Relaxed structures: Sr2SiS4

In Sr2SiS4, every Sr atom was replaced by Ba or Pb. Each began in the structure of Sr2SiS4, and the atoms and the lattice relaxed within its symmetry.

Sr2SiS4 (Ama2), relaxed in r2SCAN (VASP):
{"group": "Ama2", "cell": {"a": 9.779, "b": 10.208, "c": 7.121}, "sites": [["S", "4b", 0.25, 0.0884, 0.8231], ["S", "4b", 0.25, 0.4212, 0.747], ["S", "8c", 0.0714, 0.2828, 0.1328], ["Si", "4b", 0.25, 0.2737, 0.9622], ["Sr", "4a", 0, 0, 0.0011], ["Sr", "4b", 0.25, 0.1846, 0.4476]]}

Sr2SiS4 (Ama2), relaxed in PBEsol (VASP):
{"group": "Ama2", "cell": {"a": 9.665, "b": 10.065, "c": 7.048}, "sites": [["S", "4b", 0.25, 0.0854, 0.8211], ["S", "4b", 0.25, 0.4227, 0.7436], ["S", "8c", 0.0686, 0.2832, 0.135], ["Si", "4b", 0.25, 0.2737, 0.9624], ["Sr", "4a", 0, 0, 0.0021], ["Sr", "4b", 0.25, 0.1862, 0.4472]]}

Ba2SiS4 (Ama2), relaxed in r2SCAN (VASP):
{"group": "Ama2", "cell": {"a": 10.146, "b": 10.645, "c": 7.404}, "sites": [["Ba", "4a", 0, 0, 0.9999], ["Ba", "4b", 0.25, 0.1787, 0.4484], ["S", "4b", 0.25, 0.0996, 0.8353], ["S", "4b", 0.25, 0.415, 0.7485], ["S", "8c", 0.0767, 0.2915, 0.1255], ["Si", "4b", 0.25, 0.2791, 0.9633]]}

Ba2SiS4 (Ama2), relaxed in PBEsol (VASP):
{"group": "Ama2", "cell": {"a": 9.993, "b": 10.48, "c": 7.326}, "sites": [["Ba", "4a", 0, 0, 0.0018], ["Ba", "4b", 0.25, 0.1807, 0.4479], ["S", "4b", 0.25, 0.0959, 0.8321], ["S", "4b", 0.25, 0.4165, 0.7462], ["S", "8c", 0.0736, 0.2902, 0.1276], ["Si", "4b", 0.25, 0.278, 0.9634]]}

Pb2SiS4 (Ama2), relaxed in r2SCAN (VASP):
{"group": "Ama2", "cell": {"a": 9.679, "b": 9.923, "c": 7.268}, "sites": [["Pb", "4a", 0, 0, 0.0076], ["Pb", "4b", 0.25, 0.1888, 0.4331], ["S", "4b", 0.25, 0.0883, 0.8156], ["S", "4b", 0.25, 0.4349, 0.7655], ["S", "8c", 0.0702, 0.281, 0.1309], ["Si", "4b", 0.25, 0.2743, 0.9629]]}

Pb2SiS4 (Ama2), relaxed in PBEsol (VASP):
{"group": "Ama2", "cell": {"a": 9.535, "b": 9.774, "c": 7.172}, "sites": [["Pb", "4a", 0, 0, 0.0095], ["Pb", "4b", 0.25, 0.1941, 0.4365], ["S", "4b", 0.25, 0.086, 0.813], ["S", "4b", 0.25, 0.4377, 0.7605], ["S", "8c", 0.0665, 0.2838, 0.1323], ["Si", "4b", 0.25, 0.2755, 0.9624]]}

Ba2SiS4 (Ama2), held on the lattice of Sr2SiS4, relaxed in r2SCAN (VASP):
{"group": "Ama2", "cell": {"a": 9.778, "b": 10.208, "c": 7.12}, "sites": [["Ba", "4a", 0, 0, 0.0023], ["Ba", "4b", 0.25, 0.1834, 0.4466], ["S", "4b", 0.25, 0.0994, 0.8346], ["S", "4b", 0.25, 0.4212, 0.7422], ["S", "8c", 0.0694, 0.3024, 0.1276], ["Si", "4b", 0.25, 0.2848, 0.9655]]}

Ba2SiS4 (Ama2), held on the lattice of Sr2SiS4, relaxed in PBEsol (VASP):
{"group": "Ama2", "cell": {"a": 9.665, "b": 10.065, "c": 7.048}, "sites": [["Ba", "4a", 0, 0, 0.0033], ["Ba", "4b", 0.25, 0.1854, 0.4458], ["S", "4b", 0.25, 0.0955, 0.8311], ["S", "4b", 0.25, 0.4225, 0.7406], ["S", "8c", 0.0664, 0.3012, 0.1298], ["Si", "4b", 0.25, 0.2836, 0.9661]]}
